Relaxed structures from a DFT study of these cases:
- RuO4 adsorbed on a full inhibitor layer of CF3COOH (bound by CF3COOH → C2O2F3* + ½ H2; 6.1 per nm²) on bare Cu(111)
- RuO4 adsorbed on a full inhibitor layer of CF3COOH (bound by CF3COOH → C2O2F3* + ½ H2; 6.1 per nm²), less one molecule per cell, on bare Cu(111)
- the reaction RuO4 → RuO3* + O* at a full inhibitor layer of CF3COOH (bound by CF3COOH → C2O2F3* + ½ H2; 6.1 per nm²), less one molecule per cell, on bare Cu(111)

They can include metastable forms and reference structures, such as a clean host or a free molecule. Learned potentials proposed many of the starting structures, and made any amorphous part.

A slab (C18Cu108F27O22Ru), relaxed in r2SCAN+rVV10 with the first 54 atoms held:
176
Lattice="13.0813 0 0 -6.5407 11.3288 0 0 0 27.5" pbc="T T F"
Cu 2.907 0 6
Cu 7.267 0 6
Cu 11.628 0 6
Cu 0.727 1.259 6
Cu 5.087 1.259 6
Cu 9.448 1.259 6
Cu -1.454 2.518 6
Cu 2.907 2.518 6
Cu 7.267 2.518 6
Cu 0.727 3.776 6
Cu 5.087 3.776 6
Cu 9.448 3.776 6
Cu -1.454 5.035 6
Cu 2.907 5.035 6
Cu 7.267 5.035 6
Cu -3.634 6.294 6
Cu 0.727 6.294 6
Cu 5.087 6.294 6
Cu -1.454 7.553 6
Cu 2.907 7.553 6
Cu 7.267 7.553 6
Cu -3.634 8.811 6
Cu 0.727 8.811 6
Cu 5.087 8.811 6
Cu -5.814 10.07 6
Cu -1.453 10.07 6
Cu 2.907 10.07 6
Cu 1.454 0 8.055
Cu 5.814 0 8.055
Cu 10.174 0 8.055
Cu -0.727 1.259 8.055
Cu 3.634 1.259 8.055
Cu 7.994 1.259 8.055
Cu 1.454 2.518 8.055
Cu 5.814 2.518 8.055
Cu 10.174 2.518 8.055
Cu -0.727 3.776 8.055
Cu 3.634 3.776 8.055
Cu 7.994 3.776 8.055
Cu -2.907 5.035 8.055
Cu 1.454 5.035 8.055
Cu 5.814 5.035 8.055
Cu -0.727 6.294 8.055
Cu 3.634 6.294 8.055
Cu 7.994 6.294 8.055
Cu -2.907 7.553 8.055
Cu 1.454 7.553 8.055
Cu 5.814 7.553 8.055
Cu -5.087 8.811 8.055
Cu -0.727 8.811 8.055
Cu 3.634 8.811 8.055
Cu -2.907 10.07 8.055
Cu 1.454 10.07 8.055
Cu 5.814 10.07 8.055
Cu 6.535 1.245 10.126
Cu 2.152 1.263 10.121
Cu 10.889 1.257 10.098
Cu -0.005 2.495 10.126
Cu 4.349 2.486 10.098
Cu 8.694 2.478 10.123
Cu 2.175 3.761 10.132
Cu 6.546 3.762 10.099
Cu 10.883 3.755 10.07
Cu -0.003 5.011 10.118
Cu 4.347 5.037 10.096
Cu 8.698 5.044 10.119
Cu -2.184 6.254 10.1
Cu 6.524 6.267 10.097
Cu -4.342 7.534 10.107
Cu 0.006 7.535 10.093
Cu 4.32 7.535 10.097
Cu -2.185 8.816 10.101
Cu 6.522 8.801 10.095
Cu -4.383 10.025 10.119
Cu 4.346 10.034 10.097
Cu -0.002 10.058 10.121
Cu -2.198 11.314 10.07
Cu 2.175 11.31 10.133
Cu 6.546 11.309 10.097
Cu 2.161 6.267 10.158
Cu 2.161 8.805 10.158
Cu 5.08 3.761 12.047
Cu -1.483 7.533 12.046
Cu 7.304 7.533 12.047
Cu 5.079 11.306 12.045
Cu 5.052 1.227 12.119
Cu 11.593 2.509 12.12
Cu 0.765 3.743 12.146
Cu 9.389 3.769 12.052
Cu -1.501 4.994 12.119
Cu 5.091 6.291 12.118
Cu 5.09 8.775 12.119
Cu -1.504 10.071 12.12
Cu -3.693 11.298 12.051
Cu 0.763 11.322 12.148
Cu 0.679 1.216 12.19
Cu 9.46 1.286 12.176
Cu 2.919 2.451 12.171
Cu 7.217 2.52 12.191
Cu 2.938 5.01 12.176
Cu 7.238 5.05 12.184
Cu 0.661 6.257 12.169
Cu 9.458 6.266 12.188
Cu 2.834 7.533 12.162
Cu -3.624 8.802 12.19
Cu 0.661 8.807 12.17
Cu 7.234 10.015 12.181
Cu 2.936 10.056 12.177
O -1.593 3.758 13.819
O 5.194 7.528 13.822
O -1.598 11.309 13.819
O 7.158 0.008 14.139
O 9.728 1.212 14.132
O 3.19 2.518 14.127
O 6.995 2.74 14.147
O 0.624 3.732 14.139
O 3.401 4.759 14.085
O -3.401 6.41 14.145
O 0.295 6.409 14.111
O 0.298 8.655 14.113
O 3.379 10.298 14.088
O 0.485 1.006 14.151
O 7.157 4.983 14.159
O 2.978 7.529 14.158
O -3.422 8.662 14.151
O 7.138 10.088 14.154
C -0.54 3.747 14.548
C -0.546 11.316 14.549
C 4.146 7.527 14.558
C 9.834 0.086 14.662
C 3.302 3.643 14.658
C 7.178 3.854 14.698
C -3.525 7.534 14.689
C 0.287 7.532 14.665
C -5.896 11.215 14.695
C -0.82 3.752 16.063
C 4.437 7.523 16.072
F 7.722 7.515 16.073
C -0.824 11.303 16.065
C 9.964 0.031 16.201
C 3.416 3.695 16.198
C 7.624 3.804 16.181
F 8.967 3.801 16.163
C -4.018 7.523 16.157
C 0.181 7.53 16.207
C -5.452 11.246 16.178
F -4.112 11.247 16.172
F 4.991 1.046 16.388
F -1.546 2.679 16.379
F -1.52 4.843 16.377
F 5.15 6.44 16.378
F 5.152 8.606 16.381
F -1.526 10.211 16.372
F 11.281 0.008 16.491
F 4.727 3.721 16.512
F -1.127 7.53 16.53
F 2.855 4.798 16.68
F 0.741 6.449 16.731
F 0.743 8.608 16.734
F 2.873 10.255 16.689
F 0.667 1.005 16.809
F 9.42 1.082 16.789
F 2.865 2.641 16.776
F 7.21 2.697 16.787
F 0.3 3.736 16.77
F -3.625 6.445 16.818
F 3.323 7.525 16.79
F -3.639 8.6 16.831
F -5.874 10.173 16.841
F 0.297 11.311 16.769
F 7.208 4.855 16.872
O 6.808 7.712 18.783
O 5.187 9.908 19.118
Ru 6.509 9.068 19.734
O -5.216 10.065 19.743
O 6.171 8.577 21.307

A slab (C18Cu108F27O22Ru), relaxed in r2SCAN+rVV10 with the first 54 atoms held:
176
Lattice="13.0813 0 0 -6.5407 11.3288 0 0 0 27.5" pbc="T T F"
Cu 2.907 0 6
Cu 7.267 0 6
Cu 11.628 0 6
Cu 0.727 1.259 6
Cu 5.087 1.259 6
Cu 9.448 1.259 6
Cu -1.454 2.518 6
Cu 2.907 2.518 6
Cu 7.267 2.518 6
Cu 0.727 3.776 6
Cu 5.087 3.776 6
Cu 9.448 3.776 6
Cu -1.454 5.035 6
Cu 2.907 5.035 6
Cu 7.267 5.035 6
Cu -3.634 6.294 6
Cu 0.727 6.294 6
Cu 5.087 6.294 6
Cu -1.454 7.553 6
Cu 2.907 7.553 6
Cu 7.267 7.553 6
Cu -3.634 8.811 6
Cu 0.727 8.811 6
Cu 5.087 8.811 6
Cu -5.814 10.07 6
Cu -1.453 10.07 6
Cu 2.907 10.07 6
Cu 1.454 0 8.055
Cu 5.814 0 8.055
Cu 10.174 0 8.055
Cu -0.727 1.259 8.055
Cu 3.634 1.259 8.055
Cu 7.994 1.259 8.055
Cu 1.454 2.518 8.055
Cu 5.814 2.518 8.055
Cu 10.174 2.518 8.055
Cu -0.727 3.776 8.055
Cu 3.634 3.776 8.055
Cu 7.994 3.776 8.055
Cu -2.907 5.035 8.055
Cu 1.454 5.035 8.055
Cu 5.814 5.035 8.055
Cu -0.727 6.294 8.055
Cu 3.634 6.294 8.055
Cu 7.994 6.294 8.055
Cu -2.907 7.553 8.055
Cu 1.454 7.553 8.055
Cu 5.814 7.553 8.055
Cu -5.087 8.811 8.055
Cu -0.727 8.811 8.055
Cu 3.634 8.811 8.055
Cu -2.907 10.07 8.055
Cu 1.454 10.07 8.055
Cu 5.814 10.07 8.055
Cu 6.538 1.245 10.122
Cu 2.149 1.255 10.11
Cu 10.891 1.261 10.099
Cu -0.006 2.497 10.124
Cu 4.353 2.497 10.114
Cu 8.701 2.493 10.148
Cu 6.51 3.748 10.093
Cu 2.182 3.756 10.117
Cu 10.863 3.752 10.11
Cu -0.004 5.007 10.117
Cu 4.357 5.044 10.094
Cu 8.711 5.008 10.067
Cu -2.171 6.257 10.089
Cu 2.154 6.268 10.146
Cu 6.531 6.304 10.091
Cu 0.009 7.543 10.093
Cu 4.315 7.544 10.096
Cu 8.715 7.545 10.087
Cu -2.184 8.816 10.099
Cu 6.534 8.79 10.143
Cu -4.384 10.023 10.112
Cu 4.346 10.035 10.099
Cu 0.001 10.061 10.12
Cu -2.196 11.316 10.065
Cu 2.178 11.316 10.133
Cu 6.547 11.304 10.095
Cu 2.161 8.809 10.159
Cu 7.227 5.036 12.034
Cu -3.692 11.276 12.042
Cu 5.081 11.304 12.04
Cu 7.301 0.011 12.149
Cu 5.04 1.219 12.11
Cu 2.901 2.414 12.145
Cu 11.606 2.51 12.127
Cu 0.795 3.754 12.138
Cu 5.056 3.801 12.131
Cu -1.506 5.011 12.136
Cu 2.919 5.028 12.141
Cu 5.106 6.322 12.103
Cu 9.455 6.262 12.054
Cu -1.487 7.517 12.055
Cu 5.08 8.791 12.134
Cu -1.489 10.069 12.117
Cu 0.674 1.215 12.184
Cu 9.468 1.274 12.166
Cu 7.178 2.524 12.173
Cu 9.351 3.8 12.171
Cu 0.656 6.264 12.175
Cu 2.825 7.514 12.161
Cu 7.343 7.502 12.173
Cu -3.593 8.79 12.166
Cu 0.663 8.815 12.171
Cu 2.928 10.048 12.181
Cu 7.242 10.024 12.195
O -1.423 3.715 13.792
O 5.126 7.553 13.82
O -1.613 11.28 13.832
O 4.006 4.454 13.899
O 7.14 0.093 14.142
O 9.739 1.164 14.116
O 3.172 2.384 14.129
O 7.04 2.885 14.125
O 8.932 4.104 14.09
O 0.162 6.476 14.102
O 7.902 7.153 14.062
O -3.401 8.531 14.128
O 0.364 8.711 14.124
O 3.289 10.241 14.12
O 0.422 1.035 14.153
O 0.783 3.807 14.158
O 2.925 7.363 14.174
O -5.829 10.135 14.178
C -0.388 3.768 14.544
C 5.979 0.019 14.556
C 3.549 3.474 14.58
C 4.092 7.484 14.565
C -4.283 7.809 14.649
C 9.805 0.041 14.666
C 7.97 3.539 14.659
C 0.256 7.591 14.668
C -5.873 11.268 14.712
C -0.744 3.803 16.043
C 5.714 0.026 16.075
C 3.48 3.724 16.102
C 4.402 7.559 16.074
C 1.099 -0.001 16.197
F 2.443 0.001 16.199
C 9.968 0.043 16.201
C 7.877 3.738 16.19
C -4.231 7.633 16.187
C 0.178 7.58 16.214
F -1.487 2.732 16.339
F -1.469 4.898 16.278
F 2.85 4.882 16.324
F 5.11 8.664 16.317
F 4.999 1.111 16.387
F 7.211 4.879 16.416
F -3.582 6.489 16.445
F 5.134 6.501 16.422
F -1.529 10.274 16.41
F 11.288 0.035 16.463
F 4.717 3.814 16.595
F -1.109 7.571 16.578
F 9.436 1.129 16.75
F 2.837 2.755 16.732
F 9.081 3.836 16.742
F 0.767 6.497 16.712
F 7.63 7.553 16.702
F 0.756 8.658 16.73
F 6.843 0.043 16.769
F 0.676 1.1 16.802
F 7.218 2.742 16.771
F 0.325 3.811 16.821
F 3.3 7.581 16.808
F -3.583 8.63 16.775
F 2.882 10.3 16.757
F -5.863 10.27 16.88
O -2.027 4.033 19.029
O 11.36 1.302 19.1
O 8.864 2.414 19.409
Ru 10.504 2.606 19.731
O 10.741 2.677 21.395

A slab (C18Cu108F27O22Ru), relaxed in r2SCAN+rVV10 with the first 54 atoms held:
176
Lattice="13.0813 0 0 -6.5407 11.3288 0 0 0 27.5" pbc="T T F"
Cu 2.907 0 6
Cu 7.267 0 6
Cu 11.628 0 6
Cu 0.727 1.259 6
Cu 5.087 1.259 6
Cu 9.448 1.259 6
Cu -1.454 2.518 6
Cu 2.907 2.518 6
Cu 7.267 2.518 6
Cu 0.727 3.776 6
Cu 5.087 3.776 6
Cu 9.448 3.776 6
Cu -1.454 5.035 6
Cu 2.907 5.035 6
Cu 7.267 5.035 6
Cu -3.634 6.294 6
Cu 0.727 6.294 6
Cu 5.087 6.294 6
Cu -1.454 7.553 6
Cu 2.907 7.553 6
Cu 7.267 7.553 6
Cu -3.634 8.811 6
Cu 0.727 8.811 6
Cu 5.087 8.811 6
Cu -5.814 10.07 6
Cu -1.453 10.07 6
Cu 2.907 10.07 6
Cu 1.454 0 8.055
Cu 5.814 0 8.055
Cu 10.174 0 8.055
Cu -0.727 1.259 8.055
Cu 3.634 1.259 8.055
Cu 7.994 1.259 8.055
Cu 1.454 2.518 8.055
Cu 5.814 2.518 8.055
Cu 10.174 2.518 8.055
Cu -0.727 3.776 8.055
Cu 3.634 3.776 8.055
Cu 7.994 3.776 8.055
Cu -2.907 5.035 8.055
Cu 1.454 5.035 8.055
Cu 5.814 5.035 8.055
Cu -0.727 6.294 8.055
Cu 3.634 6.294 8.055
Cu 7.994 6.294 8.055
Cu -2.907 7.553 8.055
Cu 1.454 7.553 8.055
Cu 5.814 7.553 8.055
Cu -5.087 8.811 8.055
Cu -0.727 8.811 8.055
Cu 3.634 8.811 8.055
Cu -2.907 10.07 8.055
Cu 1.454 10.07 8.055
Cu 5.814 10.07 8.055
Cu 0.026 7.546 10.038
Cu -2.198 8.821 10.027
Cu 4.33 0.012 10.123
Cu 10.875 1.248 10.085
Cu 2.17 1.26 10.144
Cu -0.002 2.502 10.12
Cu 4.348 2.509 10.137
Cu 8.685 2.47 10.115
Cu 6.523 3.757 10.14
Cu 10.878 3.753 10.059
Cu 0.003 5 10.087
Cu 8.698 5.033 10.101
Cu -2.207 6.252 10.052
Cu 2.202 6.275 10.105
Cu 4.36 7.529 10.134
Cu 8.707 7.533 10.141
Cu 2.185 8.8 10.134
Cu 6.553 8.772 10.098
Cu 4.348 10.034 10.089
Cu -4.358 10.064 10.089
Cu 0.002 10.066 10.129
Cu 2.156 11.308 10.143
Cu 6.528 11.319 10.07
Cu 6.521 1.249 10.159
Cu 2.177 3.775 10.166
Cu 4.366 5.039 10.171
Cu 6.532 6.282 10.18
Cu -1.493 7.559 11.901
Cu 0.767 6.269 12.049
Cu 0.635 1.229 12.145
Cu 11.559 2.504 12.084
Cu 9.403 3.752 12.051
Cu -1.539 4.953 12.078
Cu -3.655 8.812 12.123
Cu 5.138 8.831 12.096
Cu -1.482 10.068 12.087
Cu 7.265 10.051 12.052
Cu 5.073 11.322 12.053
Cu 5.048 1.217 12.177
Cu 9.451 1.238 12.17
Cu 2.862 2.486 12.189
Cu 7.264 2.482 12.209
Cu 0.706 3.745 12.191
Cu 5.069 3.756 12.15
Cu 7.287 5.017 12.159
Cu 2.902 5.052 12.211
Cu 9.456 6.253 12.192
Cu 2.933 7.552 12.158
Cu 0.741 8.783 12.155
Cu 2.933 10.051 12.155
Cu -3.712 11.31 12.204
Cu 0.71 11.293 12.215
Cu 5.136 6.311 12.273
Cu 7.343 7.555 12.276
O -0.736 6.246 13.293
O -2.236 8.885 13.465
O -1.823 3.366 13.877
O 0.274 8.54 13.939
O 5.461 8.933 14.001
O 4.932 0.716 14.078
O 0.378 0.883 14.081
O 9.714 1.097 14.102
O 2.944 2.564 14.142
O 0.379 3.688 14.142
O 4.875 3.712 14.065
O 7.599 4.897 14.075
O 2.556 5.304 14.146
O 2.701 7.532 14.105
O 3.027 10.189 14.08
O -4.332 10.909 14.073
O 7.409 2.663 14.168
O -3.226 6.584 14.248
O 5.294 6.699 14.225
O 0.479 11.251 14.196
O 7.919 7.706 14.294
Ru -1.183 7.628 14.495
C 1.276 0.205 14.636
C -0.764 3.482 14.571
C 3.035 11.303 14.642
C 5.895 0.168 14.668
C 3.895 3.192 14.652
C 7.528 3.796 14.673
C 2.476 6.444 14.665
C 5.357 7.867 14.662
C 8.91 7.206 14.839
C -0.973 3.364 16.099
C 1.983 6.486 16.144
O -1.017 7.118 16.055
C -0.927 11.007 16.119
C 1.245 0.164 16.184
C 3.926 3.358 16.189
C 7.699 3.881 16.205
C 5.218 8.098 16.184
F -0.527 9.729 16.245
C 2.879 11.285 16.183
F 1.011 5.584 16.296
F 11.263 2.374 16.367
C -3.973 7.403 16.372
F 3.956 8.463 16.431
F -2.224 11.038 16.388
F 9.002 3.752 16.48
F 4.72 4.374 16.521
F 1.509 7.685 16.453
F -3.171 8.473 16.538
F 0.016 0.365 16.639
F 8.905 1.1 16.62
F -1.498 4.507 16.554
F 5.999 9.096 16.583
F -4.847 10.332 16.641
F 2.085 10.292 16.566
F 2.034 1.129 16.654
F 0.165 3.133 16.734
F 2.718 3.577 16.681
F 7.295 5.065 16.662
F 4.422 2.251 16.752
F 7.03 2.927 16.834
F 4.076 11.118 16.751
F -3.388 6.347 16.919
F 5.49 7.01 16.887
F 6.272 0.399 17.017
F 2.954 6.182 17.002
F 7.978 7.637 17.003

A slab (C16Cu108F24O20Ru), relaxed in r2SCAN+rVV10 with the first 54 atoms held:
169
Lattice="13.0813 0 0 -6.5407 11.3288 0 0 0 22.5" pbc="T T F"
Cu 2.907 0 6
Cu 7.267 0 6
Cu 11.628 0 6
Cu 0.727 1.259 6
Cu 5.087 1.259 6
Cu 9.448 1.259 6
Cu -1.454 2.518 6
Cu 2.907 2.518 6
Cu 7.267 2.518 6
Cu 0.727 3.776 6
Cu 5.087 3.776 6
Cu 9.448 3.776 6
Cu -1.454 5.035 6
Cu 2.907 5.035 6
Cu 7.267 5.035 6
Cu -3.634 6.294 6
Cu 0.727 6.294 6
Cu 5.087 6.294 6
Cu -1.454 7.553 6
Cu 2.907 7.553 6
Cu 7.267 7.553 6
Cu -3.634 8.811 6
Cu 0.727 8.811 6
Cu 5.087 8.811 6
Cu -5.814 10.07 6
Cu -1.453 10.07 6
Cu 2.907 10.07 6
Cu 1.454 0 8.056
Cu 5.814 0 8.056
Cu 10.174 0 8.056
Cu -0.727 1.259 8.056
Cu 3.634 1.259 8.056
Cu 7.994 1.259 8.056
Cu 1.454 2.518 8.056
Cu 5.814 2.518 8.056
Cu 10.174 2.518 8.056
Cu -0.727 3.776 8.056
Cu 3.634 3.776 8.056
Cu 7.994 3.776 8.056
Cu -2.907 5.035 8.056
Cu 1.454 5.035 8.056
Cu 5.814 5.035 8.056
Cu -0.727 6.294 8.056
Cu 3.634 6.294 8.056
Cu 7.994 6.294 8.056
Cu -2.907 7.553 8.056
Cu 1.454 7.553 8.056
Cu 5.814 7.553 8.056
Cu -5.087 8.811 8.056
Cu -0.727 8.811 8.056
Cu 3.634 8.811 8.056
Cu -2.907 10.07 8.056
Cu 1.454 10.07 8.056
Cu 5.814 10.07 8.056
Cu 4.36 0.005 10.094
Cu 10.911 1.232 10.116
Cu 2.166 1.278 10.122
Cu 6.522 1.263 10.079
Cu 8.743 2.496 10.1
Cu 10.908 3.749 10.118
Cu 6.513 3.768 10.104
Cu 8.705 4.985 10.056
Cu -2.15 6.271 10.054
Cu 6.509 6.281 10.096
Cu 0.003 7.535 10.119
Cu 4.332 7.52 10.091
Cu 8.699 7.552 10.057
Cu -2.187 8.809 10.096
Cu 2.161 8.788 10.125
Cu 6.535 8.803 10.096
Cu -0.029 10.034 10.117
Cu -4.37 10.064 10.091
Cu 4.341 10.066 10.085
Cu 2.151 11.312 10.058
Cu 6.529 11.319 10.14
Cu 0.004 2.497 10.158
Cu 4.353 2.516 10.164
Cu 2.163 3.769 10.169
Cu 0.012 5.008 10.153
Cu 4.35 5.012 10.177
Cu 2.175 6.27 10.163
Cu 9.447 6.265 11.924
Cu 5.07 8.803 12.039
Cu 9.426 1.208 12.093
Cu 11.598 2.42 12.148
Cu 7.302 2.49 12.055
Cu -1.448 5.018 12.15
Cu 7.256 5.029 12.088
Cu -1.453 7.552 12.109
Cu 7.224 7.567 12.131
Cu -3.667 8.828 12.12
Cu 7.278 10.006 12.147
Cu 2.853 10.07 12.087
Cu -3.633 11.318 12.059
Cu 0.679 11.322 12.051
Cu 0.747 1.196 12.204
Cu 5.109 1.254 12.169
Cu 2.925 2.493 12.195
Cu 0.68 3.735 12.237
Cu 9.449 3.723 12.19
Cu 2.894 5.025 12.216
Cu 0.7 6.295 12.182
Cu 5.064 6.323 12.177
Cu 2.888 7.591 12.169
Cu 0.677 8.842 12.183
Cu -1.514 10.079 12.163
Cu 5.091 11.24 12.189
Cu 5.145 3.781 12.253
O -2.867 4.993 13.514
O 7.88 6.305 13.458
O -2.868 7.672 13.464
O 2.614 11.324 13.794
O 7.734 2.787 13.93
O 0.857 0.875 14.142
O 5.501 1.013 14.097
O 11.463 2.498 14.102
O 3.065 2.623 14.138
O 0.395 6.53 14.093
O 5.135 6.755 14.103
O 3.167 7.845 14.104
O -5.574 9.957 14.102
O -1.98 10.306 14.102
O 0.261 3.731 14.176
O 5.802 3.911 14.173
O 2.96 4.868 14.168
O 0.492 8.779 14.153
O 4.787 10.979 14.203
C 6.884 3.448 14.586
Ru -3.674 6.372 14.588
C 3.622 11.186 14.568
C -0.755 3.2 14.678
C 3.022 3.738 14.706
C 4.165 7.316 14.655
C 0.369 7.646 14.667
C -5.62 11.074 14.673
C -1.463 11.302 14.658
C 7.314 3.722 16.05
F 8.656 3.794 16.105
C 3.284 11.261 16.073
C -1.037 3.535 16.162
F -1.681 4.722 16.195
O 9.23 6.566 16.21
C 4.232 7.465 16.191
C 0.026 7.572 16.173
C -5.504 11.067 16.212
C -1.257 11.266 16.191
F 9.117 1.032 16.32
C 3.096 3.708 16.252
F -1.322 7.55 16.26
F 2.545 10.196 16.393
F 0.058 11.294 16.432
F 6.823 4.87 16.492
F 4.881 8.612 16.455
F -4.201 11.153 16.522
F 4.379 3.682 16.635
F 0.408 0.782 16.747
F 2.498 2.623 16.732
F 11.261 2.63 16.733
F 0.49 6.463 16.729
F 3.017 7.535 16.725
F 7.097 9.951 16.742
F -1.771 10.174 16.737
F 4.732 1.008 16.761
F 6.919 2.734 16.848
F 2.532 4.789 16.779
F 4.894 6.47 16.758
F 4.377 11.267 16.822
F 0.074 3.653 16.871
F 0.473 8.617 16.85

A slab (C16Cu108F24O20Ru), relaxed in r2SCAN+rVV10 with the first 54 atoms held:
169
Lattice="13.0813 0 0 -6.5407 11.3288 0 0 0 22.5" pbc="T T F"
Cu 2.907 0 6
Cu 7.267 0 6
Cu 11.628 0 6
Cu 0.727 1.259 6
Cu 5.087 1.259 6
Cu 9.448 1.259 6
Cu -1.454 2.518 6
Cu 2.907 2.518 6
Cu 7.267 2.518 6
Cu 0.727 3.776 6
Cu 5.087 3.776 6
Cu 9.448 3.776 6
Cu -1.454 5.035 6
Cu 2.907 5.035 6
Cu 7.267 5.035 6
Cu -3.634 6.294 6
Cu 0.727 6.294 6
Cu 5.087 6.294 6
Cu -1.454 7.553 6
Cu 2.907 7.553 6
Cu 7.267 7.553 6
Cu -3.634 8.811 6
Cu 0.727 8.811 6
Cu 5.087 8.811 6
Cu -5.814 10.07 6
Cu -1.453 10.07 6
Cu 2.907 10.07 6
Cu 1.454 0 8.056
Cu 5.814 0 8.056
Cu 10.174 0 8.056
Cu -0.727 1.259 8.056
Cu 3.634 1.259 8.056
Cu 7.994 1.259 8.056
Cu 1.454 2.518 8.056
Cu 5.814 2.518 8.056
Cu 10.174 2.518 8.056
Cu -0.727 3.776 8.056
Cu 3.634 3.776 8.056
Cu 7.994 3.776 8.056
Cu -2.907 5.035 8.056
Cu 1.454 5.035 8.056
Cu 5.814 5.035 8.056
Cu -0.727 6.294 8.056
Cu 3.634 6.294 8.056
Cu 7.994 6.294 8.056
Cu -2.907 7.553 8.056
Cu 1.454 7.553 8.056
Cu 5.814 7.553 8.056
Cu -5.087 8.811 8.056
Cu -0.727 8.811 8.056
Cu 3.634 8.811 8.056
Cu -2.907 10.07 8.056
Cu 1.454 10.07 8.056
Cu 5.814 10.07 8.056
Cu 4.342 0.015 10.086
Cu 10.913 1.232 10.114
Cu 6.53 1.266 10.072
Cu 4.35 2.527 10.147
Cu 8.745 2.501 10.101
Cu 10.91 3.749 10.117
Cu 6.512 3.773 10.106
Cu 8.703 4.989 10.057
Cu -2.151 6.268 10.056
Cu 6.505 6.284 10.098
Cu 0.001 7.534 10.12
Cu 4.333 7.522 10.092
Cu 8.696 7.557 10.057
Cu -2.195 8.795 10.072
Cu 2.161 8.785 10.123
Cu 6.538 8.809 10.095
Cu -0.007 10.04 10.09
Cu -4.361 10.084 10.13
Cu 4.345 10.068 10.088
Cu 2.159 11.318 10.055
Cu 6.528 11.319 10.147
Cu 2.177 1.254 10.168
Cu 0.013 2.492 10.162
Cu 2.161 3.763 10.172
Cu 0.012 5.004 10.158
Cu 4.346 5.017 10.183
Cu 2.173 6.268 10.163
Cu 9.446 6.27 11.926
Cu 5.064 8.802 12.04
Cu -1.471 10.059 12.042
Cu 9.425 1.213 12.086
Cu 5.125 1.268 12.109
Cu 11.598 2.42 12.136
Cu 7.308 2.503 12.057
Cu 7.252 5.035 12.092
Cu -1.466 7.557 12.112
Cu 7.223 7.572 12.125
Cu -3.652 8.815 12.122
Cu 2.848 10.063 12.076
Cu 0.681 11.32 12.054
Cu 0.75 1.186 12.217
Cu 2.925 2.506 12.187
Cu 9.448 3.733 12.191
Cu -1.451 5.023 12.154
Cu 2.884 5.028 12.223
Cu 0.693 6.297 12.182
Cu 5.055 6.327 12.186
Cu 2.875 7.593 12.162
Cu 0.664 8.842 12.191
Cu 7.272 10.002 12.152
Cu 5.079 11.24 12.208
Cu -3.577 11.3 12.206
Cu 0.671 3.731 12.255
Cu 5.14 3.787 12.253
O -2.877 5.014 13.511
O 7.873 6.319 13.45
O -2.86 7.708 13.509
O 9.096 0.003 13.767
O 7.7 2.782 13.941
O 5.466 0.937 14.02
O 11.423 2.488 14.08
O 3.049 2.609 14.127
O 0.394 6.524 14.095
O 5.082 6.757 14.113
O 3.107 7.837 14.1
O -5.688 9.936 14.108
O -2.825 10.86 14.07
O 0.817 0.856 14.151
O 0.222 3.714 14.202
O 5.751 3.878 14.185
O 2.914 4.852 14.181
O 0.321 8.775 14.159
O 4.716 10.983 14.232
C 4.691 0.131 14.587
C 6.832 3.414 14.602
Ru 9.388 6.384 14.593
C 3.541 11.175 14.568
C -0.802 3.18 14.681
C 2.975 3.718 14.706
C 4.096 7.299 14.658
C 0.278 7.63 14.671
C -5.711 11.052 14.681
C 7.219 3.63 16.088
C -1.508 11.185 16.073
C 3.143 11.196 16.061
C -1.126 3.49 16.162
F 8.553 3.686 16.196
F -1.779 4.673 16.194
O 9.131 6.487 16.214
C 4.125 7.4 16.2
F -1.432 7.454 16.244
C -0.081 7.521 16.173
C -5.678 11.043 16.226
F -0.184 11.154 16.225
F 8.954 0.95 16.316
C 3 3.653 16.252
F 2.399 10.113 16.308
F 4.762 8.536 16.522
F -2.017 10.031 16.482
F 6.717 4.761 16.559
F -4.407 11.136 16.633
F 0.192 0.757 16.716
F 2.366 2.566 16.683
F 11.158 2.571 16.692
F 4.27 3.586 16.671
F 0.406 6.415 16.714
F 4.773 6.384 16.748
F 2.895 7.45 16.703
F 6.89 9.926 16.722
F 4.55 0.843 16.831
F 6.781 2.61 16.826
F 2.439 4.728 16.791
F -0.04 3.604 16.908
F 0.322 8.564 16.878
F 4.199 11.184 16.857
